Relaxed surfaces of Zn2GeSe4 (I-42m)

Miller indices refer to the conventional cell with roughly a = 5.7 Å, c = 10.6 Å. A slab's termination, or an adsorbate's site, needn't be the most stable one. Unless it was free, the lattice is the bulk crystal's, which may come from another functional.

A (101) slab (5 Ge, 20 Se and 10 Zn atoms), relaxed in r2SCAN+rVV10 with the first 13 atoms held:
35
Lattice="5.6503 0 0 -2.8252 5.9765 0 0 0 37.5454" pbc="T T F"
Se 4.265 1.552 14.487
Zn 0 5.626 15.038
Se 1.385 3.698 15.638
Se 1.385 0.242 16.928
Zn 2.825 4.291 17.528
Se 4.265 2.388 18.079
Ge 2.825 0.635 18.773
Se 1.44 4.858 19.466
Zn 0 2.955 20.018
Se 1.385 1.027 20.617
Se -1.44 3.548 21.908
Zn 2.825 1.62 22.507
Se 1.44 5.694 23.059
Se 1.543 5.494 6.875
Se 1.458 1.774 8.053
Zn 0.304 3.884 8.071
Ge 5.623 0.044 8.74
Se -1.456 4.268 9.595
Zn 2.816 2.289 10.036
Se 4.24 0.42 10.64
Se 1.391 2.905 11.945
Zn 0.001 0.989 12.554
Se -1.389 5.063 13.114
Ge 2.826 3.305 13.794
Ge 0 3.941 23.752
Se 1.436 2.183 24.432
Zn 0.001 0.28 24.992
Se -1.434 4.341 25.6
Se 4.24 0.849 26.905
Zn -0.009 4.957 27.51
Se 1.369 2.977 27.95
Ge -0.027 1.225 28.806
Zn 3.129 3.362 29.474
Se -1.367 5.472 29.492
Se 4.368 1.751 30.671
